Relaxed structures from a DFT study of NbCl5 adsorbed on Si(100)-(2×1), with one OH and one H on each dimer, and every OH on the same side of the row

They can include metastable forms and reference structures, such as a clean host or a free molecule. Learned potentials proposed many of the starting structures, and made any amorphous part.

A slab (Cl5H24NbO4Si56), relaxed in r2SCAN+rVV10 with the first 32 atoms held:
90
Lattice="10.8715 0 0 0 10.8715 0 0 0 32" pbc="T T F"
H 0.806 0.806 5.006
H 6.239 0.804 5
H 1.912 1.912 5.006
H 7.35 1.914 5
H 3.524 3.524 5.006
H 8.957 3.522 5
H 4.63 4.63 5.006
H 10.068 4.632 5
H 0.804 6.239 5
H 6.242 6.242 5.006
H 7.348 7.348 5.006
H 1.914 7.35 5
H 3.522 8.957 5
H 8.959 8.959 5.006
H 4.632 10.068 5
H 10.066 10.066 5.006
Si 0 0 5.928
Si 5.436 0 5.928
Si 2.718 2.718 5.928
Si 8.154 2.718 5.928
Si 0 5.436 5.928
Si 5.436 5.436 5.928
Si 2.718 8.154 5.928
Si 8.154 8.154 5.928
Si 4.077 1.359 7.287
Si 9.513 1.359 7.287
Si 1.359 4.077 7.287
Si 6.795 4.077 7.287
Si 4.077 6.795 7.287
Si 9.513 6.795 7.287
Si 1.359 9.513 7.287
Si 6.795 9.513 7.287
Si 8.132 0.028 8.643
Si 5.459 2.712 8.645
Si 10.847 2.738 8.645
Si 8.167 5.404 8.641
Si 2.699 5.462 8.648
Si 0.037 8.136 8.64
Si 5.41 8.174 8.644
Si 2.73 10.842 8.644
Si 1.345 1.345 9.925
Si 4.087 4.096 9.937
Si 6.773 6.771 9.918
Si 9.536 9.528 9.907
Si 6.798 1.376 10.075
Si 9.505 4.072 10.079
Si 1.374 6.808 10.086
Si 4.062 9.501 10.08
Si 2.748 2.682 11.206
Si 8.205 8.103 11.163
Si 10.858 0.007 11.284
Si 5.414 5.462 11.309
Si 5.423 0.009 11.437
Si 0.009 5.434 11.448
Si 8.149 2.723 11.502
Si 2.725 8.153 11.526
Si 1.44 3.979 12.632
Si 6.896 9.419 12.555
Si 4.015 1.417 12.731
Si 9.461 6.854 12.707
Si 9.563 1.305 12.797
Si 6.719 4.153 12.759
Si 1.292 9.596 12.76
Si 4.115 6.734 12.863
Si 6.028 7.694 13.886
Si 10.366 8.646 13.939
Si 8.61 10.3 13.887
Si 2.209 0.53 13.957
Si 0.518 2.262 13.952
Si 4.932 3.203 13.961
Si 3.158 4.848 13.972
Si 7.686 5.939 13.954
H 2.574 0.206 15.366
H 5.287 2.811 15.356
H 8.075 5.623 15.357
H 10.667 8.279 15.354
O 5.902 8.49 15.414
O 7.824 10.442 15.377
O 0.121 2.791 15.468
O 2.43 4.981 15.461
H 6.565 9.227 15.493
H 0.707 3.482 15.807
Cl 2.941 8.177 15.92
H 2.989 5.349 16.16
H 8.316 10.712 16.159
Cl 5.175 5.927 16.795
Nb 4.838 8.239 17.309
Cl 4.774 10.557 17.317
Cl 6.983 8.276 18.224
Cl 3.713 7.875 19.249

A slab (Cl5H24NbO4Si56), relaxed in r2SCAN+rVV10 with the first 32 atoms held:
90
Lattice="10.8715 0 0 0 10.8715 0 0 0 32" pbc="T T F"
H 0.806 0.806 5.006
H 6.239 0.804 5
H 1.912 1.912 5.006
H 7.35 1.914 5
H 3.524 3.524 5.006
H 8.957 3.522 5
H 4.63 4.63 5.006
H 10.068 4.632 5
H 0.804 6.239 5
H 6.242 6.242 5.006
H 7.348 7.348 5.006
H 1.914 7.35 5
H 3.522 8.957 5
H 8.959 8.959 5.006
H 4.632 10.068 5
H 10.066 10.066 5.006
Si 0 0 5.928
Si 5.436 0 5.928
Si 2.718 2.718 5.928
Si 8.154 2.718 5.928
Si 0 5.436 5.928
Si 5.436 5.436 5.928
Si 2.718 8.154 5.928
Si 8.154 8.154 5.928
Si 4.077 1.359 7.287
Si 9.513 1.359 7.287
Si 1.359 4.077 7.287
Si 6.795 4.077 7.287
Si 4.077 6.795 7.287
Si 9.513 6.795 7.287
Si 1.359 9.513 7.287
Si 6.795 9.513 7.287
Si 8.13 0.02 8.645
Si 5.449 2.686 8.641
Si 10.853 2.744 8.648
Si 8.191 5.418 8.64
Si 2.692 5.456 8.644
Si 0.012 8.124 8.644
Si 5.414 8.181 8.643
Si 2.742 10.866 8.645
Si 1.369 1.378 9.937
Si 4.055 4.053 9.918
Si 6.818 6.809 9.907
Si 9.499 9.498 9.925
Si 6.787 1.353 10.079
Si 9.528 4.089 10.086
Si 1.344 6.782 10.08
Si 4.081 9.529 10.075
Si 5.487 5.385 11.162
Si 0.03 10.835 11.206
Si 2.696 2.743 11.309
Si 8.141 8.159 11.284
Si 8.163 2.715 11.448
Si 2.706 8.162 11.436
Si 5.432 0.005 11.502
Si 0.007 5.434 11.526
Si 9.594 1.26 12.633
Si 4.178 6.701 12.555
Si 6.743 4.136 12.707
Si 1.298 9.57 12.73
Si 4.002 1.434 12.759
Si 9.447 6.876 12.76
Si 6.846 9.458 12.796
Si 1.398 4.015 12.864
Si 3.311 4.976 13.886
Si 7.648 5.927 13.939
Si 5.892 7.582 13.887
Si 2.215 0.484 13.961
Si 0.44 2.129 13.973
Si 4.969 3.221 13.954
Si 10.366 8.681 13.958
Si 8.673 10.412 13.953
H 2.57 0.09 15.356
H 5.359 2.904 15.356
H 7.949 5.56 15.354
O 3.183 5.773 15.414
O 5.104 7.726 15.375
H 10.735 8.355 15.365
O 8.274 0.069 15.469
O 10.582 2.261 15.461
H 3.846 6.511 15.491
H 8.86 0.758 15.81
Cl 0.228 5.45 15.949
H 0.269 2.629 16.161
H 5.595 7.996 16.158
Cl 2.471 3.194 16.775
Nb 2.14 5.501 17.318
Cl 2.071 7.818 17.353
Cl 4.295 5.527 18.208
Cl 1.042 5.109 19.268

A slab (Cl5H24NbO4Si56), relaxed in r2SCAN+rVV10 with the first 32 atoms held:
90
Lattice="10.8715 0 0 0 10.8715 0 0 0 32" pbc="T T F"
H 0.806 0.806 5.006
H 6.239 0.804 5
H 1.912 1.912 5.006
H 7.35 1.914 5
H 3.524 3.524 5.006
H 8.957 3.522 5
H 4.63 4.63 5.006
H 10.068 4.632 5
H 0.804 6.239 5
H 6.242 6.242 5.006
H 7.348 7.348 5.006
H 1.914 7.35 5
H 3.522 8.957 5
H 8.959 8.959 5.006
H 4.632 10.068 5
H 10.066 10.066 5.006
Si 0 0 5.928
Si 5.436 0 5.928
Si 2.718 2.718 5.928
Si 8.154 2.718 5.928
Si 0 5.436 5.928
Si 5.436 5.436 5.928
Si 2.718 8.154 5.928
Si 8.154 8.154 5.928
Si 4.077 1.359 7.287
Si 9.513 1.359 7.287
Si 1.359 4.077 7.287
Si 6.795 4.077 7.287
Si 4.077 6.795 7.287
Si 9.513 6.795 7.287
Si 1.359 9.513 7.287
Si 6.795 9.513 7.287
Si 8.129 0.022 8.641
Si 5.453 2.694 8.644
Si 10.851 2.742 8.644
Si 8.174 5.421 8.645
Si 2.696 5.456 8.643
Si 0.022 8.13 8.643
Si 5.413 8.178 8.646
Si 2.744 10.851 8.645
Si 1.365 1.362 9.922
Si 4.075 4.077 9.927
Si 6.794 6.802 9.929
Si 9.501 9.504 9.917
Si 6.785 1.349 10.075
Si 9.515 4.084 10.075
Si 1.365 6.796 10.075
Si 4.079 9.515 10.085
Si 5.443 5.43 11.241
Si 0.008 10.856 11.219
Si 2.719 2.717 11.259
Si 8.151 8.157 11.262
Si 8.147 2.715 11.449
Si 0.009 5.443 11.474
Si 2.735 8.14 11.477
Si 5.446 10.855 11.497
Si 9.569 1.276 12.67
Si 4.037 1.437 12.743
Si 1.433 4.026 12.74
Si 6.731 4.13 12.712
Si 4.168 6.724 12.734
Si 9.454 6.865 12.725
Si 1.274 9.545 12.712
Si 6.867 9.437 12.778
Si 2.149 0.546 13.812
Si 0.427 2.247 13.917
Si 7.684 5.898 13.928
Si 4.946 3.237 13.96
Si 3.227 4.945 13.967
Si 5.982 7.597 13.985
Si 10.356 8.658 13.959
Si 8.665 10.396 13.965
H 2.491 0.112 15.241
H 5.349 2.879 15.35
H 8.051 5.523 15.325
H 10.736 8.274 15.349
O 10.702 2.57 15.427
O 8.211 0.009 15.481
O 2.723 5.351 15.493
O 5.654 7.814 15.588
H 8.807 0.631 15.916
H 5.405 8.697 15.892
H 3.299 5.943 15.988
H 0.468 2.845 16.097
Cl 4.979 0.011 16.434
Cl 2.669 8.586 16.559
Cl 2.743 2.264 17.053
Nb 2.776 10.803 17.246
Cl 0.457 10.82 17.27
Cl 3.216 10.561 19.449
